Relaxed structures from a DFT study of gaseous SiBr2I; name: dibromoiodosilyl radical

They can include metastable forms and fragments. An ion may have rearranged or come apart. Learned potentials proposed many of the starting structures.

The neutral form of SiBr2I (2 Br, 1 I and 1 Si atoms, doublet), relaxed in ωB97X-D3(BJ):
4
pbc="F F F"
Si -0.444 -0.014 -0.347
Br 1.164 -1.179 -1.304
Br 0.193 2.091 -0.195
I -0.913 -0.898 1.846

The cation of SiBr2I (2 Br, 1 I and 1 Si atoms, charge +1, singlet), relaxed in ωB97X-D3(BJ):
4
pbc="F F F"
Si 0.026 -0.008 0.021
Br 0.698 -1.992 0.264
Br 0.934 1.502 1.18
I -1.658 0.497 -1.465

The anion of SiBr2I (2 Br, 1 I and 1 Si atoms, charge -1, singlet), relaxed in ωB97X-D3(BJ):
4
pbc="F F F"
Si -0.547 -0.172 -0.7
Br 1.657 -0.982 -0.79
Br -0.03 2.07 -0.222
I -1.079 -0.915 1.712
